Relaxed surfaces of GaNNi3 (Pm-3m)

Miller indices refer to the conventional cell with roughly a = 3.7 Å. A slab's termination, or an adsorbate's site, needn't be the most stable one. Unless it was free, the lattice is the bulk crystal's, which may come from another functional.

A (100) slab (4 Ga, 4 N and 12 Ni atoms), relaxed in r2SCAN with the first 10 atoms held:
20
Lattice="3.7449 0 0 0 3.7449 0 0 0 27.087" pbc="T T F"
Ga 0 0 10.735
Ni 1.872 1.872 10.735
Ni 1.872 0 12.607
Ni 0 1.872 12.607
N 1.872 1.872 12.607
Ga 0 0 14.48
Ni 1.872 1.872 14.48
Ni 1.872 0 16.352
Ni 0 1.872 16.352
N 1.872 1.872 16.352
Ga 0 0 6.935
Ni 1.872 1.872 7.017
N 1.872 1.872 8.838
Ni 1.872 0 8.911
Ni 0 1.872 8.911
Ni 1.872 1.872 18.221
Ga 0 0 18.268
Ni 1.872 0 19.937
Ni 0 1.872 19.937
N 1.872 1.872 20.141

A (310) slab (18 Ga, 18 N and 54 Ni atoms), relaxed in r2SCAN with the first 34 atoms held:
90
Lattice="7.4897 0 0 0 11.8423 0 0 0 24.6381" pbc="T T F"
Ni 1.872 1.776 10.543
Ni 5.617 1.776 10.543
Ni 1.872 7.697 10.543
Ni 5.617 7.697 10.543
Ni 0 0 11.135
N 1.872 0 11.135
Ni 3.745 0 11.135
N 5.617 0 11.135
Ga 0 5.921 11.135
Ga 3.745 5.921 11.135
Ni 1.872 4.145 11.727
Ni 5.617 4.145 11.727
Ni 1.872 10.066 11.727
Ni 5.617 10.066 11.727
Ga 0 2.368 12.319
Ga 3.745 2.368 12.319
Ni 0 8.29 12.319
N 1.872 8.29 12.319
Ni 3.745 8.29 12.319
N 5.617 8.29 12.319
Ni 1.872 0.592 12.911
Ni 5.617 0.592 12.911
Ni 1.872 6.513 12.911
Ni 5.617 6.513 12.911
Ni 0 4.737 13.503
N 1.872 4.737 13.503
Ni 3.745 4.737 13.503
N 5.617 4.737 13.503
Ga 0 10.658 13.503
Ga 3.745 10.658 13.503
Ni 1.872 2.961 14.095
Ni 5.617 2.961 14.095
Ni 1.872 8.882 14.095
Ni 5.617 8.882 14.095
Ni 5.617 5.761 7.356
Ga 0.127 4.56 7.514
Ga 3.617 4.56 7.514
Ni 1.872 0.585 7.596
N 1.872 10.628 7.631
N 5.617 10.617 7.623
Ni 3.785 10.727 7.785
Ni 7.449 10.727 7.785
Ni 1.872 3.017 8.173
Ni 5.617 3.236 8.178
Ga 3.931 1.414 8.297
Ga 7.304 1.414 8.297
Ni 1.872 8.894 8.299
Ni 5.617 8.995 8.427
N 5.617 7.09 8.624
Ni 0.008 7.015 8.746
Ni 3.737 7.015 8.746
N 1.872 7.111 8.695
Ni 1.872 5.32 9.248
Ni 5.617 11.491 9.252
Ni 1.872 10.96 9.518
Ni 5.617 5.425 9.685
N 1.872 3.544 9.935
Ga 3.755 9.418 9.942
Ga 7.479 9.418 9.942
N 5.617 3.571 9.958
Ni 0.007 3.516 10.078
Ni 3.738 3.516 10.078
Ni 3.752 1.221 14.56
Ni 7.483 1.221 14.56
N 1.872 1.166 14.68
N 5.617 1.193 14.703
Ga 0.01 7.161 14.696
Ga 3.734 7.161 14.696
Ni 1.872 11.154 14.953
Ni 5.617 5.619 15.12
Ni 1.872 5.088 15.386
Ni 5.617 11.259 15.39
N 5.617 9.469 15.943
Ni 3.753 9.564 15.892
Ni 7.482 9.564 15.892
N 1.872 9.489 16.014
Ni 1.872 7.585 16.211
Ga 0.186 3.323 16.341
Ga 3.559 3.323 16.341
Ni 5.617 7.685 16.339
Ni 1.872 1.501 16.46
Ni 5.617 1.72 16.465
Ni 0.04 5.852 16.853
Ni 3.705 5.852 16.853
Ni 5.617 4.152 17.042
N 1.872 5.963 17.015
N 5.617 5.952 17.008
Ga 3.872 0.177 17.124
Ga 7.362 0.177 17.124
Ni 1.872 10.819 17.283

A (110) slab (12 Ga, 12 N and 36 Ni atoms), relaxed in r2SCAN with the first 26 atoms held:
60
Lattice="3.7449 0 0 0 10.5921 0 0 0 29.8681" pbc="T T F"
Ga 0 0 12.286
Ni 0 2.648 12.286
N 1.872 2.648 12.286
Ga 0 5.296 12.286
Ni 0 7.944 12.286
N 1.872 7.944 12.286
Ni 1.872 1.324 13.61
Ni 1.872 3.972 13.61
Ni 1.872 6.62 13.61
Ni 1.872 9.268 13.61
Ni 0 0 14.934
N 1.872 0 14.934
Ga 0 2.648 14.934
Ni 0 5.296 14.934
N 1.872 5.296 14.934
Ga 0 7.944 14.934
Ni 1.872 1.324 16.258
Ni 1.872 3.972 16.258
Ni 1.872 6.62 16.258
Ni 1.872 9.268 16.258
Ga 0 0 17.582
Ni 0 2.648 17.582
N 1.872 2.648 17.582
Ga 0 5.296 17.582
Ni 0 7.944 17.582
N 1.872 7.944 17.582
N 1.872 2.716 7.046
Ga 0 0.077 7.115
Ni 0 2.548 7.129
Ga 0 8.013 8.031
Ni 1.872 9.424 8.201
Ni 1.872 1.316 8.264
Ni 1.872 3.764 8.523
Ni 1.872 6.892 8.655
Ni 0 5.306 9.638
N 1.872 5.351 9.584
Ga 0 2.658 9.663
N 1.872 10.546 9.655
Ni 0 0.054 9.785
Ni 1.872 1.365 10.94
Ni 1.872 3.999 10.996
Ni 1.872 6.477 11.131
Ni 1.872 9.365 11.083
Ni 1.872 6.477 18.737
Ni 1.872 9.365 18.785
Ni 1.872 1.365 18.928
Ni 1.872 3.999 18.872
Ni 0 0.054 20.083
Ga 0 2.658 20.206
Ni 0 5.306 20.23
N 1.872 10.546 20.213
N 1.872 5.351 20.284
Ni 1.872 6.892 21.213
Ni 1.872 3.764 21.345
Ni 1.872 1.316 21.604
Ni 1.872 9.424 21.667
Ga 0 8.013 21.837
Ni 0 2.548 22.739
Ga 0 0.077 22.753
N 1.872 2.716 22.822

A (111) slab (12 Ga, 12 N and 36 Ni atoms), relaxed in r2SCAN with the first 22 atoms held:
60
Lattice="5.296 0 0 0 9.173 0 0 0 26.9526" pbc="T T F"
N 0 3.058 11.314
N 2.648 7.644 11.314
Ni 0 1.529 12.395
Ga 2.648 1.529 12.395
Ni 1.324 3.822 12.395
Ni 3.972 3.822 12.395
Ga 0 6.115 12.395
Ni 2.648 6.115 12.395
Ni 1.324 8.409 12.395
Ni 3.972 8.409 12.395
N 0 0 13.476
N 2.648 4.586 13.476
Ni 1.324 0.764 14.557
Ni 3.972 0.764 14.557
Ga 0 3.058 14.557
Ni 2.648 3.058 14.557
Ni 1.324 5.351 14.557
Ni 3.972 5.351 14.557
Ni 0 7.644 14.557
Ga 2.648 7.644 14.557
N 2.648 1.529 15.638
N 0 6.115 15.638
N 0 0.038 7.151
Ga 0 3.321 7.937
Ga 2.648 7.455 7.928
Ni 0 7.675 8.075
Ni 1.361 0.449 8.193
Ni 3.935 0.449 8.193
Ni 2.648 3.204 8.278
Ni 1.423 5.37 8.269
Ni 3.873 5.37 8.269
N 2.648 1.524 9.039
N 0 6.119 9.131
Ni 1.315 2.262 10.223
Ni 3.981 2.262 10.223
Ga 2.648 4.59 10.248
Ga 0 0.016 10.263
Ni 0 4.629 10.318
Ni 1.246 6.931 10.334
Ni 4.05 6.931 10.334
Ni 2.648 0.078 10.356
Ni 0 4.509 16.597
Ni 1.402 6.828 16.618
Ni 3.894 6.828 16.618
Ni 2.648 9.131 16.635
Ni 1.333 2.324 16.729
Ni 3.963 2.324 16.729
Ga 2.648 4.571 16.69
Ga 0 9.17 16.704
N 2.648 7.64 17.822
N 0 3.063 17.913
Ni 0 1.383 18.675
Ni 1.225 8.389 18.684
Ni 4.071 8.389 18.684
Ni 1.287 4.137 18.76
Ni 4.009 4.137 18.76
Ni 2.648 6.084 18.877
Ga 2.648 1.265 19.016
Ga 0 6.305 19.024
N 2.648 4.548 19.801
